Relaxed structures: R-3m PtCoO2(01-12) on Pm-3m BaMoO3(100)

6 cells of PtCoO2(01-12) on 6 of BaMoO3(100), with [2-1-10] along [010]; the film is strained by −1.8% and −4.6% in the plane and +2.7% along its normal. The learned potential PET-MAD placed the film on the substrate, for up to three pairs of terminations. DFT then relaxed up to 6 Å on each side of the interface, with the rest of the substrate held and the rest of the film rigid, and the same atoms of each slab alone.

The interface (18 Ba, 30 Co, 18 Mo, 114 O and 30 Pt atoms), relaxed in r2SCAN+rVV10:
210
Lattice="8.0599 0 0 0 12.0898 0 0 0 36" pbc="T T F"
O 2.015 2.011 6.565
O 6.045 2.011 6.565
Ba 0.002 4.027 6.646
Ba 4.032 4.027 6.646
O 2.015 6.041 6.565
O 6.045 6.041 6.565
Ba 0.002 8.057 6.646
Ba 4.032 8.057 6.646
O 2.015 10.071 6.565
O 6.045 10.071 6.565
Ba 0.002 12.087 6.646
Ba 4.032 12.087 6.646
O 0.001 2.013 8.558
Mo 2.015 2.013 8.575
O 4.031 2.013 8.558
Mo 6.045 2.013 8.575
O 2.018 4.027 8.557
O 6.048 4.027 8.557
O 0.001 6.043 8.558
Mo 2.015 6.042 8.575
O 4.031 6.043 8.558
Mo 6.045 6.042 8.575
O 2.018 8.057 8.557
O 6.048 8.057 8.557
O 0.001 10.073 8.558
Mo 2.015 10.072 8.575
O 4.031 10.073 8.558
Mo 6.045 10.072 8.575
O 2.018 12.087 8.557
O 6.048 12.087 8.557
O 2.017 2.016 10.61
O 6.047 2.016 10.61
Ba 4.027 4.026 10.613
Ba 8.057 4.026 10.613
O 2.017 6.046 10.61
O 6.047 6.046 10.61
Ba 4.027 8.056 10.613
Ba 8.057 8.056 10.613
O 2.017 10.076 10.61
O 6.047 10.076 10.61
Ba 4.027 12.086 10.613
Ba 8.057 12.086 10.613
O 6.045 0.002 12.527
O 2.013 -0.001 12.597
Mo 2.009 2.015 12.609
O 4.026 2.014 12.572
Mo 6.044 2.01 12.593
O 8.058 2.012 12.575
O 2.01 4.034 12.6
O 6.044 4.026 12.572
O 0 6.043 12.579
Mo 2.013 6.049 12.621
O 4.027 6.042 12.579
Mo 6.045 6.046 12.609
O 2.017 8.061 12.581
O 6.044 8.06 12.572
O 0.013 10.074 12.57
Mo 2.017 10.074 12.609
O 4.025 10.076 12.567
Mo 6.046 10.07 12.597
O 6.061 10.135 14.428
O 6.04 1.972 14.491
O 6.043 6.033 14.512
O 2.007 2.004 14.587
O 2.009 6.091 14.56
O 2.044 10.058 14.584
Ba 4.071 0.014 14.692
Ba 7.992 0.003 14.732
Ba 4.063 4.001 14.695
Ba 8.01 4.002 14.711
Ba 4.067 8.078 14.791
Ba 8.014 8.077 14.807
O 2.012 4.038 16.361
O 2.029 0.086 16.518
O 6.028 3.855 16.53
O 4.207 6.06 16.481
O 7.847 6.071 16.513
O 0.214 10.047 16.547
O 5.987 12.049 16.495
O 2.024 7.878 16.617
O 6.035 8.503 16.608
O 3.935 10.081 16.561
O 8.026 1.931 16.745
Mo 2.012 2.086 16.661
Mo 2.002 10.292 16.702
O 4.031 1.959 16.753
Mo 2.019 6.011 16.785
Mo 6.021 1.871 17.049
Mo 6.024 5.674 16.975
Mo 5.838 10.165 17.241
O 1.947 5.042 18.579
O 4.718 5.029 18.628
O 7.245 5.029 18.64
O 1.95 11.01 18.628
O 7.225 11.106 18.608
O 4.684 11.135 18.677
Co 0.587 0.12 19.212
Co 3.274 0.134 19.234
Co 5.972 0.275 19.221
Pt 1.943 3.105 19.199
Co 0.618 6.157 19.187
Co 3.279 6.15 19.175
Pt 4.651 3.164 19.332
Pt 7.299 3.154 19.326
Co 5.979 6.182 19.299
Pt 1.948 9.178 19.369
Pt 4.63 9.246 19.418
Pt 7.306 9.25 19.391
O 1.928 1.231 19.852
O 4.591 1.285 19.915
O 7.351 1.276 19.907
O 1.95 7.26 19.862
O 4.607 7.32 19.877
O 7.345 7.325 19.882
O 0.589 5.616 21.114
O 3.297 5.616 21.121
O 0.592 11.661 21.11
O 3.281 11.665 21.119
O 5.971 5.638 21.182
O 5.968 11.673 21.153
Co 1.935 0.714 21.699
Co 4.621 0.718 21.713
Co 7.316 0.716 21.711
Pt 0.605 3.752 21.723
Pt 3.275 3.753 21.728
Co 1.943 6.745 21.69
Co 4.62 6.77 21.709
Co 7.323 6.77 21.708
Pt 0.6 9.796 21.742
Pt 5.971 3.76 21.767
Pt 3.275 9.799 21.752
Pt 5.971 9.815 21.795
O 0.603 1.858 22.311
O 3.272 1.858 22.311
O 5.969 1.86 22.321
O 0.609 7.903 22.315
O 3.272 7.904 22.318
O 5.972 7.91 22.327
O 1.939 0.186 23.536
O 4.625 0.187 23.545
O 7.313 0.186 23.544
O 1.939 6.23 23.539
O 4.625 6.233 23.544
O 7.314 6.233 23.544
Co 0.596 1.328 24.137
Co 3.283 1.328 24.137
Co 5.969 1.328 24.137
Pt 1.939 4.35 24.135
Pt 4.626 4.35 24.135
Pt 7.312 4.35 24.135
Co 0.596 7.373 24.137
Co 3.283 7.373 24.137
Co 5.969 7.373 24.137
Pt 1.939 10.395 24.135
Pt 4.626 10.395 24.135
Pt 7.312 10.395 24.135
O 1.94 2.469 24.725
O 4.626 2.469 24.725
O 7.313 2.469 24.725
O 1.94 8.514 24.725
O 4.626 8.514 24.725
O 7.313 8.514 24.725
O 0.597 0.792 25.94
O 3.283 0.792 25.94
O 5.97 0.792 25.94
O 0.597 6.837 25.94
O 3.283 6.837 25.94
O 5.97 6.837 25.94
Pt 0.594 4.946 26.501
Pt 3.281 4.946 26.501
Pt 5.968 4.946 26.501
Pt 0.594 10.991 26.501
Pt 3.281 10.991 26.501
Pt 5.968 10.991 26.501
Co 1.939 1.921 26.55
Co 4.625 1.921 26.55
Co 7.312 1.921 26.55
Co 1.939 7.966 26.55
Co 4.625 7.966 26.55
Co 7.312 7.966 26.55
O 0.596 3.062 27.126
O 3.283 3.062 27.126
O 5.969 3.062 27.126
O 0.596 9.107 27.126
O 3.283 9.107 27.126
O 5.969 9.107 27.126
O 1.939 1.394 28.377
O 4.625 1.394 28.377
O 7.312 1.394 28.377
O 1.939 7.439 28.377
O 4.625 7.439 28.377
O 7.312 7.439 28.377
Co 0.595 2.607 28.932
Co 3.282 2.607 28.932
Co 5.968 2.607 28.932
Pt 1.937 5.52 28.884
Pt 4.623 5.52 28.884
Pt 7.31 5.52 28.884
Co 0.595 8.652 28.932
Co 3.282 8.652 28.932
Co 5.968 8.652 28.932
Pt 1.937 11.565 28.884
Pt 4.623 11.565 28.884
Pt 7.31 11.565 28.884
O 1.939 3.679 29.525
O 4.625 3.679 29.525
O 7.312 3.679 29.525
O 1.939 9.723 29.525
O 4.625 9.723 29.525
O 7.312 9.723 29.525

The strained slab of R-3m PtCoO2(01-12) alone (30 Co, 60 O and 30 Pt atoms), relaxed in r2SCAN+rVV10:
120
Lattice="8.0599 0 0 0 12.0898 0 0 0 24" pbc="T T F"
O 1.916 5.031 6.589
O 4.603 5.031 6.589
O 7.289 5.031 6.589
O 1.916 11.076 6.589
O 4.603 11.076 6.589
O 7.289 11.076 6.589
Co 0.573 0.048 7.183
Co 3.26 0.048 7.183
Co 5.946 0.048 7.182
Pt 1.916 3.18 7.225
Pt 4.603 3.18 7.225
Pt 7.29 3.18 7.225
Co 0.573 6.093 7.182
Co 3.26 6.093 7.183
Co 5.946 6.093 7.182
Pt 1.916 9.225 7.225
Pt 4.603 9.225 7.225
Pt 7.29 9.225 7.225
O 1.916 1.257 7.75
O 4.603 1.257 7.75
O 7.289 1.257 7.75
O 1.916 7.302 7.75
O 4.603 7.302 7.75
O 7.289 7.302 7.75
O 0.573 5.649 9.005
O 3.26 5.649 9.005
O 5.946 5.649 9.005
O 0.573 11.694 9.005
O 3.259 11.694 9.005
O 5.946 11.694 9.005
Co 1.916 0.747 9.572
Co 4.603 0.747 9.572
Co 7.289 0.747 9.572
Pt 0.573 3.771 9.602
Pt 3.259 3.771 9.602
Pt 5.946 3.771 9.602
Co 1.916 6.792 9.572
Co 4.603 6.792 9.572
Co 7.289 6.792 9.572
Pt 0.573 9.816 9.602
Pt 3.259 9.816 9.602
Pt 5.946 9.816 9.602
O 0.573 1.888 10.18
O 3.259 1.888 10.18
O 5.946 1.888 10.18
O 0.573 7.933 10.18
O 3.259 7.933 10.18
O 5.946 7.933 10.18
O 1.916 0.215 11.412
O 4.603 0.215 11.412
O 7.289 0.215 11.412
O 1.916 6.26 11.412
O 4.603 6.26 11.412
O 7.289 6.26 11.412
Co 0.573 1.356 12.002
Co 3.26 1.356 12.002
Co 5.946 1.356 12.002
Pt 1.916 4.378 12.001
Pt 4.603 4.378 12.001
Pt 7.289 4.378 12.001
Co 0.573 7.401 12.002
Co 3.26 7.401 12.002
Co 5.946 7.401 12.002
Pt 1.916 10.423 12.001
Pt 4.603 10.423 12.001
Pt 7.289 10.423 12.001
O 1.917 2.497 12.591
O 4.603 2.497 12.591
O 7.29 2.497 12.591
O 1.917 8.542 12.591
O 4.603 8.542 12.591
O 7.29 8.542 12.591
O 0.574 0.82 13.806
O 3.26 0.82 13.806
O 5.947 0.82 13.806
O 0.574 6.865 13.806
O 3.26 6.865 13.806
O 5.947 6.865 13.806
Co 1.916 1.949 14.416
Co 4.603 1.949 14.416
Co 7.289 1.949 14.416
Pt 0.571 4.974 14.366
Pt 3.258 4.974 14.366
Pt 5.945 4.974 14.366
Co 1.916 7.994 14.416
Co 4.603 7.994 14.416
Co 7.289 7.994 14.416
Pt 0.571 11.019 14.366
Pt 3.258 11.019 14.366
Pt 5.945 11.019 14.366
O 0.573 3.09 14.992
O 3.26 3.09 14.992
O 5.946 3.09 14.992
O 0.573 9.135 14.992
O 3.26 9.135 14.992
O 5.946 9.135 14.992
O 1.916 1.422 16.243
O 4.603 1.422 16.243
O 7.289 1.422 16.243
O 1.916 7.467 16.243
O 4.603 7.467 16.243
O 7.289 7.467 16.243
Pt 1.914 5.548 16.75
Pt 4.601 5.548 16.75
Pt 7.287 5.548 16.75
Pt 1.914 11.593 16.75
Pt 4.601 11.593 16.75
Pt 7.287 11.593 16.75
Co 0.572 2.635 16.798
Co 3.259 2.635 16.798
Co 5.946 2.635 16.798
Co 0.572 8.68 16.798
Co 3.259 8.68 16.798
Co 5.946 8.68 16.798
O 1.916 3.707 17.39
O 4.602 3.707 17.39
O 7.289 3.707 17.39
O 1.916 9.752 17.39
O 4.602 9.752 17.39
O 7.289 9.752 17.39

The interface (18 Ba, 30 Co, 18 Mo, 114 O and 30 Pt atoms), relaxed in r2SCAN+rVV10:
210
Lattice="8.0599 0 0 0 12.0898 0 0 0 38.4" pbc="T T F"
O 0.001 2.014 7.472
O 4.03 2.014 7.472
O 2.017 4.027 7.47
O 6.047 4.027 7.47
O 0.001 6.044 7.472
O 4.03 6.044 7.472
O 2.017 8.057 7.47
O 6.047 8.057 7.47
O 0.001 10.074 7.472
O 4.03 10.074 7.472
O 2.017 12.087 7.47
O 6.047 12.087 7.47
Mo 2.016 2.017 7.557
Mo 6.046 2.017 7.557
Mo 2.016 6.047 7.557
Mo 6.046 6.047 7.557
Mo 2.016 10.077 7.557
Mo 6.046 10.077 7.557
Ba 4.028 4.029 9.425
Ba 8.058 4.029 9.425
Ba 4.028 8.059 9.425
Ba 8.058 8.059 9.425
Ba 4.028 12.088 9.425
Ba 8.058 12.088 9.425
O 2.017 2.012 9.489
O 6.047 2.012 9.489
O 2.017 6.042 9.489
O 6.047 6.042 9.489
O 2.017 10.072 9.489
O 6.047 10.072 9.489
O 2.018 -0.001 11.506
O 6.048 -0.001 11.506
O 0.001 2.014 11.507
Mo 2.015 2.015 11.519
O 4.031 2.014 11.507
Mo 6.045 2.015 11.519
O 2.018 4.029 11.506
O 6.048 4.029 11.506
O 0.001 6.044 11.507
Mo 2.015 6.045 11.519
O 4.031 6.044 11.507
Mo 6.045 6.045 11.519
O 2.018 8.059 11.506
O 6.048 8.059 11.506
O 0.001 10.074 11.507
Mo 2.015 10.075 11.519
O 4.031 10.074 11.507
Mo 6.045 10.075 11.519
Ba 0.001 0.018 13.519
Ba 4.03 0.016 13.522
O 2.018 2.029 13.505
O 6.043 2.028 13.504
Ba 0.001 4.028 13.534
Ba 4.03 4.031 13.538
O 2.017 6.032 13.493
O 6.044 6.032 13.491
Ba 0.002 8.054 13.507
Ba 4.029 8.052 13.507
O 2.017 10.083 13.48
O 6.043 10.083 13.478
O 2.019 -0.001 15.506
O 0.001 2.024 15.519
O 4.031 2.023 15.524
O 0.001 6.059 15.511
Mo 2.016 6.06 15.543
O 4.03 6.062 15.512
Mo 6.045 6.062 15.539
O 2.014 8.066 15.47
O 6.047 8.066 15.462
O 0 10.071 15.482
Mo 2.018 10.07 15.507
O 4.03 10.067 15.493
Mo 6.043 10.068 15.503
O 6.042 12.088 15.506
Mo 2.025 2.026 15.568
Mo 6.037 2.027 15.564
O 2.017 4.045 15.559
O 6.045 4.046 15.555
O 2.017 1.986 17.448
O 6.043 1.99 17.447
O 2.023 6.145 17.434
O 6.037 6.152 17.428
O 2.008 10.038 17.395
O 6.052 10.027 17.392
Ba 8.055 12.037 17.588
Ba 8.057 4.061 17.693
Ba 4.024 8.124 17.7
Ba 8.058 8.105 17.676
Ba 4.04 12.005 17.676
Ba 4.044 4.133 17.803
O 0.122 5.278 20.081
O 2.827 5.258 20.108
O 5.482 5.254 20.112
O 0.125 11.348 20.113
O 2.815 11.369 20.081
O 5.492 11.375 20.071
Co 1.478 6.349 20.722
Co 6.828 6.345 20.727
Pt 2.813 9.465 20.731
Pt 5.497 9.47 20.732
Co 1.476 0.33 20.773
Co 4.157 0.34 20.783
Co 6.831 0.331 20.772
Pt 0.124 3.389 20.804
Pt 2.809 3.387 20.807
Pt 5.499 3.387 20.802
Co 4.157 6.331 20.757
Pt 0.125 9.454 20.752
O 0.124 7.534 21.312
O 2.813 7.543 21.323
O 5.496 7.546 21.327
O 0.124 1.492 21.377
O 2.81 1.493 21.385
O 5.499 1.494 21.384
O 1.466 5.884 22.582
O 4.154 5.886 22.613
O 6.842 5.884 22.588
O 1.466 11.923 22.617
O 4.154 11.92 22.633
O 6.843 11.922 22.619
Co 0.125 0.976 23.188
Co 2.81 0.975 23.192
Co 5.499 0.974 23.192
Pt 1.466 4.015 23.201
Pt 4.154 4.01 23.209
Pt 6.842 4.014 23.202
Co 0.125 7.025 23.155
Co 2.808 7.027 23.162
Co 5.499 7.027 23.164
Pt 1.467 10.046 23.194
Pt 4.154 10.045 23.197
Pt 6.842 10.046 23.194
O 1.467 2.125 23.786
O 4.154 2.122 23.787
O 6.842 2.124 23.786
O 1.466 8.163 23.772
O 4.154 8.16 23.774
O 6.843 8.163 23.773
O 0.124 0.449 25.018
O 2.81 0.449 25.021
O 5.498 0.449 25.021
O 0.125 6.495 25.004
O 2.81 6.495 25.007
O 5.498 6.495 25.007
Co 1.468 1.591 25.604
Co 4.154 1.591 25.604
Co 6.841 1.591 25.604
Pt 0.124 4.613 25.602
Pt 2.811 4.613 25.602
Pt 5.497 4.613 25.602
Co 1.468 7.636 25.604
Co 4.154 7.636 25.604
Co 6.841 7.636 25.604
Pt 0.124 10.658 25.602
Pt 2.811 10.658 25.602
Pt 5.497 10.658 25.602
O 0.125 2.732 26.192
O 2.812 2.732 26.192
O 5.498 2.732 26.192
O 0.125 8.777 26.192
O 2.812 8.777 26.192
O 5.498 8.777 26.192
O 1.469 1.055 27.407
O 4.155 1.055 27.407
O 6.842 1.055 27.407
O 1.469 7.099 27.407
O 4.155 7.099 27.407
O 6.842 7.099 27.407
Co 0.124 2.184 28.017
Co 2.811 2.184 28.017
Co 5.497 2.184 28.017
Pt 1.466 5.209 27.968
Pt 4.153 5.209 27.968
Pt 6.839 5.209 27.968
Co 0.124 8.229 28.017
Co 2.811 8.229 28.017
Co 5.497 8.229 28.017
Pt 1.466 11.254 27.968
Pt 4.153 11.254 27.968
Pt 6.839 11.254 27.968
O 1.468 3.324 28.593
O 4.155 3.324 28.593
O 6.841 3.324 28.593
O 1.468 9.369 28.593
O 4.155 9.369 28.593
O 6.841 9.369 28.593
O 0.124 1.656 29.844
O 2.811 1.656 29.844
O 5.497 1.656 29.844
O 0.124 7.701 29.844
O 2.811 7.701 29.844
O 5.497 7.701 29.844
Co 1.467 2.87 30.399
Co 4.154 2.87 30.399
Co 6.84 2.87 30.399
Pt 0.122 5.783 30.351
Pt 2.809 5.783 30.351
Pt 5.495 5.783 30.351
Co 1.467 8.915 30.399
Co 4.154 8.915 30.399
Co 6.84 8.915 30.399
Pt 0.122 11.828 30.351
Pt 2.809 11.828 30.351
Pt 5.495 11.828 30.351
O 0.124 3.941 30.992
O 2.811 3.941 30.992
O 5.497 3.941 30.992
O 0.124 9.986 30.992
O 2.811 9.986 30.992
O 5.497 9.986 30.992
